Relaxed structures from a DFT study of CH3 adsorbed on Ir(111) precovered with 5.8 I per nm²

They can include metastable forms and reference structures, such as a clean host or a free molecule. Learned potentials proposed many of the starting structures, and made any amorphous part.

A slab (CH3I6Ir96), relaxed in rev-vdW-DF2 with the first 64 atoms held:
106
Lattice="10.9144 0 0 -5.4572 9.4522 0 0 0 27.5" pbc="T T F"
Ir 1.364 0.788 6
Ir 4.093 0.788 6
Ir 6.822 0.788 6
Ir 9.55 0.788 6
Ir 0 3.151 6
Ir 2.729 3.151 6
Ir 5.457 3.151 6
Ir 8.186 3.151 6
Ir -1.364 5.514 6
Ir 1.364 5.514 6
Ir 4.093 5.514 6
Ir 6.822 5.514 6
Ir -2.729 7.877 6
Ir 0 7.877 6
Ir 2.729 7.877 6
Ir 5.457 7.877 6
Ir 0 0 8.228
Ir 2.729 0 8.228
Ir 5.457 0 8.228
Ir 8.186 0 8.228
Ir -1.364 2.363 8.228
Ir 1.364 2.363 8.228
Ir 4.093 2.363 8.228
Ir 6.822 2.363 8.228
Ir -2.729 4.726 8.228
Ir 0 4.726 8.228
Ir 2.729 4.726 8.228
Ir 5.457 4.726 8.228
Ir -4.093 7.089 8.228
Ir -1.364 7.089 8.228
Ir 1.364 7.089 8.228
Ir 4.093 7.089 8.228
Ir 0 1.575 10.456
Ir 2.729 1.575 10.456
Ir 5.457 1.575 10.456
Ir 8.186 1.575 10.456
Ir -1.364 3.938 10.456
Ir 1.364 3.938 10.456
Ir 4.093 3.938 10.456
Ir 6.822 3.938 10.456
Ir -2.729 6.301 10.456
Ir 0 6.301 10.456
Ir 2.729 6.301 10.456
Ir 5.457 6.301 10.456
Ir -4.093 8.665 10.456
Ir -1.364 8.665 10.456
Ir 1.364 8.665 10.456
Ir 4.093 8.665 10.456
Ir 1.364 0.788 12.684
Ir 4.093 0.788 12.684
Ir 6.822 0.788 12.684
Ir 9.55 0.788 12.684
Ir 0 3.151 12.684
Ir 2.729 3.151 12.684
Ir 5.457 3.151 12.684
Ir 8.186 3.151 12.684
Ir -1.364 5.514 12.684
Ir 1.364 5.514 12.684
Ir 4.093 5.514 12.684
Ir 6.822 5.514 12.684
Ir -2.729 7.877 12.684
Ir 0 7.877 12.684
Ir 2.729 7.877 12.684
Ir 5.457 7.877 12.684
Ir 5.468 0.004 14.94
Ir 8.181 0.009 14.908
Ir -1.353 2.354 14.905
Ir 1.372 2.364 14.896
Ir 4.096 2.353 14.931
Ir 6.812 2.357 14.905
Ir -0.003 4.724 14.92
Ir 2.735 4.731 14.883
Ir 5.469 4.714 14.939
Ir 8.182 4.726 14.896
Ir -4.09 7.088 14.929
Ir -1.357 7.089 14.882
Ir 1.375 7.089 14.911
Ir 4.103 7.075 14.927
Ir -2.712 9.446 14.897
Ir 5.446 9.432 14.906
Ir -0.008 1.577 17.068
Ir 2.754 1.566 17.071
Ir 8.19 1.565 17.07
Ir -1.326 3.942 17.074
Ir 1.356 3.927 17.084
Ir 4.106 3.924 17.092
Ir 6.808 3.939 17.085
Ir -2.719 6.302 17.083
Ir 0.015 6.288 17.082
Ir 2.74 6.271 17.073
Ir -4.097 8.634 17.073
Ir -1.343 8.661 17.084
Ir 1.378 8.681 17.103
Ir 4.097 8.663 17.101
Ir 5.441 1.575 17.218
Ir 5.484 6.289 17.194
I 1.321 0.775 19.324
C 5.285 1.589 19.33
I 8.316 3.217 19.325
I 2.631 4.562 19.353
I -1.236 7.117 19.364
I 2.739 8.578 19.467
H 4.39 1.043 19.655
H 5.225 2.625 19.692
H 6.17 1.098 19.758
I 5.773 6.281 19.865

A slab (CH3I6Ir96), relaxed in rev-vdW-DF2 with the first 64 atoms held:
106
Lattice="10.9144 0 0 -5.4572 9.4522 0 0 0 27.5" pbc="T T F"
Ir 1.364 0.788 6
Ir 4.093 0.788 6
Ir 6.822 0.788 6
Ir 9.55 0.788 6
Ir 0 3.151 6
Ir 2.729 3.151 6
Ir 5.457 3.151 6
Ir 8.186 3.151 6
Ir -1.364 5.514 6
Ir 1.364 5.514 6
Ir 4.093 5.514 6
Ir 6.822 5.514 6
Ir -2.729 7.877 6
Ir 0 7.877 6
Ir 2.729 7.877 6
Ir 5.457 7.877 6
Ir 0 0 8.228
Ir 2.729 0 8.228
Ir 5.457 0 8.228
Ir 8.186 0 8.228
Ir -1.364 2.363 8.228
Ir 1.364 2.363 8.228
Ir 4.093 2.363 8.228
Ir 6.822 2.363 8.228
Ir -2.729 4.726 8.228
Ir 0 4.726 8.228
Ir 2.729 4.726 8.228
Ir 5.457 4.726 8.228
Ir -4.093 7.089 8.228
Ir -1.364 7.089 8.228
Ir 1.364 7.089 8.228
Ir 4.093 7.089 8.228
Ir 0 1.575 10.456
Ir 2.729 1.575 10.456
Ir 5.457 1.575 10.456
Ir 8.186 1.575 10.456
Ir -1.364 3.938 10.456
Ir 1.364 3.938 10.456
Ir 4.093 3.938 10.456
Ir 6.822 3.938 10.456
Ir -2.729 6.301 10.456
Ir 0 6.301 10.456
Ir 2.729 6.301 10.456
Ir 5.457 6.301 10.456
Ir -4.093 8.665 10.456
Ir -1.364 8.665 10.456
Ir 1.364 8.665 10.456
Ir 4.093 8.665 10.456
Ir 1.364 0.788 12.684
Ir 4.093 0.788 12.684
Ir 6.822 0.788 12.684
Ir 9.55 0.788 12.684
Ir 0 3.151 12.684
Ir 2.729 3.151 12.684
Ir 5.457 3.151 12.684
Ir 8.186 3.151 12.684
Ir -1.364 5.514 12.684
Ir 1.364 5.514 12.684
Ir 4.093 5.514 12.684
Ir 6.822 5.514 12.684
Ir -2.729 7.877 12.684
Ir 0 7.877 12.684
Ir 2.729 7.877 12.684
Ir 5.457 7.877 12.684
Ir 8.182 0.007 14.921
Ir -1.36 2.357 14.93
Ir 1.373 2.37 14.895
Ir 4.092 2.364 14.934
Ir 6.824 2.371 14.944
Ir 0.007 4.727 14.881
Ir 2.737 4.726 14.936
Ir 5.451 4.71 14.907
Ir 8.19 4.713 14.894
Ir -4.089 7.094 14.905
Ir -1.363 7.082 14.924
Ir 1.377 7.088 14.913
Ir 4.106 7.074 14.909
Ir 5.441 9.445 14.906
Ir -2.722 9.45 14.893
Ir 0.009 9.451 14.883
Ir -0.021 1.572 17.072
Ir 2.739 1.587 17.065
Ir 5.46 1.578 17.094
Ir -1.349 3.93 17.074
Ir 1.381 3.941 17.086
Ir 6.825 3.912 17.089
Ir -2.695 6.316 17.073
Ir 0.008 6.304 17.089
Ir 2.757 6.288 17.101
Ir 5.46 6.294 17.067
Ir -4.087 8.638 17.078
Ir -1.369 8.647 17.083
Ir 1.351 8.675 17.07
Ir 4.103 8.654 17.098
Ir 8.198 1.585 17.202
Ir 4.093 3.909 17.224
I 1.344 0.749 19.324
C 4.031 3.761 19.334
I 6.953 5.572 19.324
I 0.09 4.809 19.366
I -0.187 9.44 19.355
I 3.35 7.518 19.46
H 4.89 3.181 19.696
H 3.104 3.271 19.66
H 4.061 4.772 19.763
I 8.35 1.825 19.873

A slab (CH3I6Ir96), relaxed in rev-vdW-DF2 with the first 64 atoms held:
106
Lattice="10.9144 0 0 -5.4572 9.4522 0 0 0 27.5" pbc="T T F"
Ir 1.364 0.788 6
Ir 4.093 0.788 6
Ir 6.822 0.788 6
Ir 9.55 0.788 6
Ir 0 3.151 6
Ir 2.729 3.151 6
Ir 5.457 3.151 6
Ir 8.186 3.151 6
Ir -1.364 5.514 6
Ir 1.364 5.514 6
Ir 4.093 5.514 6
Ir 6.822 5.514 6
Ir -2.729 7.877 6
Ir 0 7.877 6
Ir 2.729 7.877 6
Ir 5.457 7.877 6
Ir 0 0 8.228
Ir 2.729 0 8.228
Ir 5.457 0 8.228
Ir 8.186 0 8.228
Ir -1.364 2.363 8.228
Ir 1.364 2.363 8.228
Ir 4.093 2.363 8.228
Ir 6.822 2.363 8.228
Ir -2.729 4.726 8.228
Ir 0 4.726 8.228
Ir 2.729 4.726 8.228
Ir 5.457 4.726 8.228
Ir -4.093 7.089 8.228
Ir -1.364 7.089 8.228
Ir 1.364 7.089 8.228
Ir 4.093 7.089 8.228
Ir 0 1.575 10.456
Ir 2.729 1.575 10.456
Ir 5.457 1.575 10.456
Ir 8.186 1.575 10.456
Ir -1.364 3.938 10.456
Ir 1.364 3.938 10.456
Ir 4.093 3.938 10.456
Ir 6.822 3.938 10.456
Ir -2.729 6.301 10.456
Ir 0 6.301 10.456
Ir 2.729 6.301 10.456
Ir 5.457 6.301 10.456
Ir -4.093 8.665 10.456
Ir -1.364 8.665 10.456
Ir 1.364 8.665 10.456
Ir 4.093 8.665 10.456
Ir 1.364 0.788 12.684
Ir 4.093 0.788 12.684
Ir 6.822 0.788 12.684
Ir 9.55 0.788 12.684
Ir 0 3.151 12.684
Ir 2.729 3.151 12.684
Ir 5.457 3.151 12.684
Ir 8.186 3.151 12.684
Ir -1.364 5.514 12.684
Ir 1.364 5.514 12.684
Ir 4.093 5.514 12.684
Ir 6.822 5.514 12.684
Ir -2.729 7.877 12.684
Ir 0 7.877 12.684
Ir 2.729 7.877 12.684
Ir 5.457 7.877 12.684
Ir 5.463 0.01 14.906
Ir -1.353 2.353 14.905
Ir 1.366 2.369 14.899
Ir 4.093 2.354 14.899
Ir 6.835 2.365 14.9
Ir -0.015 4.723 14.904
Ir 2.741 4.722 14.9
Ir 5.47 4.743 14.903
Ir 8.177 4.728 14.931
Ir -4.08 7.095 14.935
Ir -1.359 7.071 14.933
Ir 1.362 7.089 14.897
Ir 4.085 7.086 14.908
Ir -5.451 9.441 14.902
Ir -2.713 9.431 14.905
Ir 2.73 9.449 14.949
Ir 0.008 1.573 17.063
Ir 2.764 1.583 17.071
Ir 5.466 1.567 17.072
Ir 8.202 1.559 17.109
Ir -1.37 3.922 17.103
Ir 1.373 3.905 17.071
Ir 4.077 3.948 17.065
Ir 6.815 3.969 17.075
Ir -0.016 6.269 17.076
Ir 2.737 6.296 17.064
Ir 5.462 6.315 17.106
Ir -4.049 8.654 17.079
Ir -1.334 8.652 17.099
Ir 1.38 8.669 17.113
Ir 4.089 8.657 17.115
Ir -2.72 6.294 17.223
C -2.715 6.29 19.338
I 1.709 0.761 19.388
I 5.317 3.434 19.385
I 1.2 5.242 19.384
I 9.046 2.599 19.477
I 4.581 7.414 19.487
I 0.055 8.866 19.486
H 7.489 5.54 19.707
H -1.709 6.049 19.706
H -3.008 7.282 19.708

A slab (CH3I6Ir96), relaxed in rev-vdW-DF2 with the first 64 atoms held:
106
Lattice="10.9144 0 0 -5.4572 9.4522 0 0 0 27.5" pbc="T T F"
Ir 1.364 0.788 6
Ir 4.093 0.788 6
Ir 6.822 0.788 6
Ir 9.55 0.788 6
Ir 0 3.151 6
Ir 2.729 3.151 6
Ir 5.457 3.151 6
Ir 8.186 3.151 6
Ir -1.364 5.514 6
Ir 1.364 5.514 6
Ir 4.093 5.514 6
Ir 6.822 5.514 6
Ir -2.729 7.877 6
Ir 0 7.877 6
Ir 2.729 7.877 6
Ir 5.457 7.877 6
Ir 0 0 8.228
Ir 2.729 0 8.228
Ir 5.457 0 8.228
Ir 8.186 0 8.228
Ir -1.364 2.363 8.228
Ir 1.364 2.363 8.228
Ir 4.093 2.363 8.228
Ir 6.822 2.363 8.228
Ir -2.729 4.726 8.228
Ir 0 4.726 8.228
Ir 2.729 4.726 8.228
Ir 5.457 4.726 8.228
Ir -4.093 7.089 8.228
Ir -1.364 7.089 8.228
Ir 1.364 7.089 8.228
Ir 4.093 7.089 8.228
Ir 0 1.575 10.456
Ir 2.729 1.575 10.456
Ir 5.457 1.575 10.456
Ir 8.186 1.575 10.456
Ir -1.364 3.938 10.456
Ir 1.364 3.938 10.456
Ir 4.093 3.938 10.456
Ir 6.822 3.938 10.456
Ir -2.729 6.301 10.456
Ir 0 6.301 10.456
Ir 2.729 6.301 10.456
Ir 5.457 6.301 10.456
Ir -4.093 8.665 10.456
Ir -1.364 8.665 10.456
Ir 1.364 8.665 10.456
Ir 4.093 8.665 10.456
Ir 1.364 0.788 12.684
Ir 4.093 0.788 12.684
Ir 6.822 0.788 12.684
Ir 9.55 0.788 12.684
Ir 0 3.151 12.684
Ir 2.729 3.151 12.684
Ir 5.457 3.151 12.684
Ir 8.186 3.151 12.684
Ir -1.364 5.514 12.684
Ir 1.364 5.514 12.684
Ir 4.093 5.514 12.684
Ir 6.822 5.514 12.684
Ir -2.729 7.877 12.684
Ir 0 7.877 12.684
Ir 2.729 7.877 12.684
Ir 5.457 7.877 12.684
Ir 5.466 0.01 14.91
Ir -1.347 2.357 14.923
Ir 1.37 2.364 14.896
Ir 4.101 2.363 14.93
Ir 6.827 2.377 14.926
Ir -2.715 4.712 14.909
Ir -0.001 4.718 14.929
Ir 2.73 4.725 14.883
Ir 5.461 4.721 14.898
Ir -4.092 7.098 14.909
Ir -1.368 7.069 14.905
Ir 1.373 7.082 14.896
Ir 4.097 7.093 14.936
Ir -2.709 9.446 14.904
Ir 2.719 9.441 14.923
Ir 5.448 9.448 14.907
Ir -0.012 1.58 17.077
Ir 2.773 1.573 17.071
Ir 8.197 1.572 17.069
Ir 1.365 3.935 17.086
Ir 4.104 3.928 17.081
Ir 6.846 3.912 17.084
Ir -2.705 6.301 17.083
Ir -0.01 6.262 17.073
Ir 2.742 6.297 17.078
Ir 5.447 6.325 17.074
Ir -4.083 8.647 17.074
Ir -1.373 8.663 17.071
Ir 1.385 8.672 17.085
Ir 5.483 1.588 17.173
Ir -1.341 3.902 17.22
Ir 4.079 8.668 17.169
I 1.505 0.784 19.301
C -1.249 3.785 19.333
I 2.714 4.733 19.349
I 6.78 5.689 19.326
I -0.102 7.767 19.305
H 8.798 3.223 19.708
H -0.332 3.277 19.657
H -1.251 4.804 19.746
I 5.667 1.859 19.828
I 3.749 8.754 19.822
